Relaxed structures: Amm2 KNbO3(010) on I-42d CuInS2(110)

2 cells of KNbO3(010) on 1 of CuInS2(110), with [101] along [1-11]; the film is strained by −2.0% and −2.6% in the plane and +2.0% along its normal. The learned potential PET-MAD placed the film on the substrate, for up to three pairs of terminations. DFT then relaxed up to 6 Å on each side of the interface, with the rest of the substrate held and the rest of the film rigid, and the same atoms of each slab alone.

The interface (12 Cu, 12 In, 14 K, 14 Nb, 42 O and 24 S atoms), relaxed in r2SCAN+rVV10:
118
Lattice="6.7768 0 0 -2.3177 6.3681 0 0 0 56" pbc="T T F"
S 1.046 3.769 6.553
S 5.702 0.843 6.677
In 1.35 5.997 7.286
Cu -0.854 2.984 7.354
Cu 2.058 3.312 8.535
S 4.342 3.916 8.623
In 0.067 0.03 8.703
S 2.329 0.976 8.843
S 1.138 4.064 10.528
In 5.593 3.179 10.637
Cu 1.089 6.367 10.637
S 5.591 0.704 10.762
S 2.187 0.704 12.474
Cu 0 0 12.587
In 2.23 3.184 12.587
S 4.546 4.072 12.7
S 5.705 0.888 14.418
In 3.388 0 14.53
Cu -1.159 3.184 14.53
S 1.028 3.888 14.643
S 4.416 3.888 16.361
In 0 0 16.474
Cu 2.23 3.184 16.474
S 2.316 0.888 16.587
S 1.157 4.072 18.305
Cu 3.388 0 18.417
In -1.159 3.184 18.417
S 5.575 0.704 18.53
S 2.187 0.704 20.248
Cu 0 0 20.361
In 2.23 3.184 20.361
S 4.546 4.072 20.474
S 5.705 0.888 22.192
In 3.388 0 22.304
Cu -1.159 3.184 22.304
S 1.028 3.888 22.417
S 4.401 3.88 24.119
Cu 2.223 3.178 24.247
In 4.462 6.357 24.242
S 2.31 0.896 24.375
S 1.104 4.142 26.008
In 5.625 3.159 26.156
Cu 3.283 0.049 26.308
S 5.53 0.692 26.295
Cu -1.911 6.232 27.551
In 2.056 3.313 28.107
S 2.283 0.812 28.219
S 4.519 4.081 28.154
O 0.355 2.661 29.47
O 2.149 5.08 29.462
K 4.708 1.472 29.828
K -0.121 4.879 30.594
O -2.292 6.357 30.679
Nb 1.096 1.695 30.834
O 2.67 2.884 30.837
Nb 3.28 4.801 30.88
O 2.321 0.622 32.199
O 4.686 3.975 32.173
O 0.151 2.367 32.259
O 2.282 5.44 32.263
O 4.62 1.52 33.628
K 0.019 0.007 33.682
Nb 3.329 0.048 33.659
K 2.272 3.168 33.71
Nb 5.579 3.231 33.654
O 0.098 4.684 33.745
O 2.324 0.766 35.07
O 0.039 2.331 35.146
O 4.542 3.93 35.054
O 2.291 5.545 35.148
K 4.536 1.588 36.555
Nb 1.081 1.671 36.556
O 2.367 3.093 36.553
K -0.011 4.772 36.555
Nb 3.31 4.856 36.556
O -2.181 6.277 36.553
O 2.344 0.727 38.021
O 0.072 2.314 37.993
O 4.574 3.911 38.021
O 2.301 5.498 37.993
Nb 3.354 0.079 39.455
O 4.64 1.501 39.451
K 2.262 3.18 39.453
Nb 5.584 3.264 39.455
O 0.093 4.685 39.451
K -2.285 6.364 39.453
O 2.345 0.722 40.891
O 0.071 2.319 40.919
O 4.575 3.906 40.891
O 2.3 5.503 40.919
O 2.367 3.093 42.35
O -2.181 6.277 42.35
K 4.536 1.588 42.352
Nb 1.081 1.671 42.353
K -0.011 4.772 42.352
Nb 3.31 4.856 42.353
O 2.344 0.727 43.818
O 0.072 2.314 43.789
O 4.574 3.911 43.818
O 2.301 5.498 43.789
O 4.638 1.495 45.22
K 2.274 3.156 45.213
O 0.09 4.679 45.22
K -2.274 6.34 45.213
Nb 3.334 0.035 45.252
Nb 5.564 3.219 45.252
O 0.111 2.294 46.621
O 2.341 5.478 46.621
O 2.441 0.661 46.761
O 4.67 3.845 46.761
Nb 1.018 1.659 48.072
Nb 3.248 4.843 48.072
O 2.485 3.004 48.206
O -2.062 6.188 48.206
K 4.559 1.551 48.434
K 0.012 4.735 48.434
O 0.081 2.316 49.421
O 2.311 5.5 49.421

The strained slab of Amm2 KNbO3(010) alone (14 K, 14 Nb and 42 O atoms), relaxed in r2SCAN+rVV10:
70
Lattice="6.7768 0 0 -2.3177 6.3681 0 0 0 33.6" pbc="T T F"
O 0.042 2.355 6.846
O 2.272 5.539 6.846
K 4.533 1.583 7.813
K -0.014 4.767 7.813
O 2.459 3.035 8.03
O -2.088 6.219 8.03
Nb 0.989 1.692 8.185
Nb 3.218 4.876 8.185
O 2.424 0.687 9.47
O 4.653 3.871 9.47
O 0.094 2.319 9.649
O 2.323 5.503 9.649
K 0.003 0.014 11.042
Nb 3.302 0.072 10.998
O 4.602 1.533 11.029
K 2.233 3.198 11.042
Nb 5.532 3.256 10.998
O 0.055 4.718 11.029
O 2.27 0.792 12.39
O 4.499 3.976 12.39
O 0.009 2.378 12.498
O 2.238 5.562 12.498
K 4.498 1.617 13.9
Nb 1.043 1.7 13.902
O 2.329 3.122 13.898
K -0.049 4.801 13.9
Nb 3.272 4.884 13.902
O -2.219 6.306 13.898
O 0.034 2.343 15.338
O 2.263 5.527 15.338
O 2.307 0.756 15.366
O 4.536 3.94 15.366
K -0.005 0.025 16.798
Nb 3.316 0.108 16.8
O 4.602 1.53 16.796
K 2.224 3.209 16.798
Nb 5.546 3.292 16.8
O 0.055 4.714 16.796
O 2.307 0.751 18.236
O 4.537 3.935 18.236
O 0.033 2.348 18.264
O 2.262 5.532 18.264
K 4.498 1.617 19.697
Nb 1.043 1.7 19.698
O 2.329 3.122 19.695
K -0.049 4.801 19.697
Nb 3.272 4.884 19.698
O -2.219 6.306 19.695
O 0.034 2.343 21.134
O 2.263 5.527 21.134
O 2.307 0.756 21.163
O 4.536 3.94 21.163
K 0.006 0.001 22.558
Nb 3.296 0.064 22.597
O 4.6 1.524 22.564
K 2.236 3.185 22.558
Nb 5.526 3.248 22.597
O 0.053 4.708 22.564
O 0.073 2.322 23.966
O 2.303 5.506 23.966
O 2.403 0.69 24.106
O 4.633 3.874 24.106
Nb 0.981 1.688 25.417
Nb 3.21 4.872 25.417
O 2.447 3.033 25.551
O -2.1 6.217 25.551
K 4.521 1.58 25.779
K -0.026 4.764 25.779
O 0.043 2.345 26.766
O 2.273 5.529 26.766
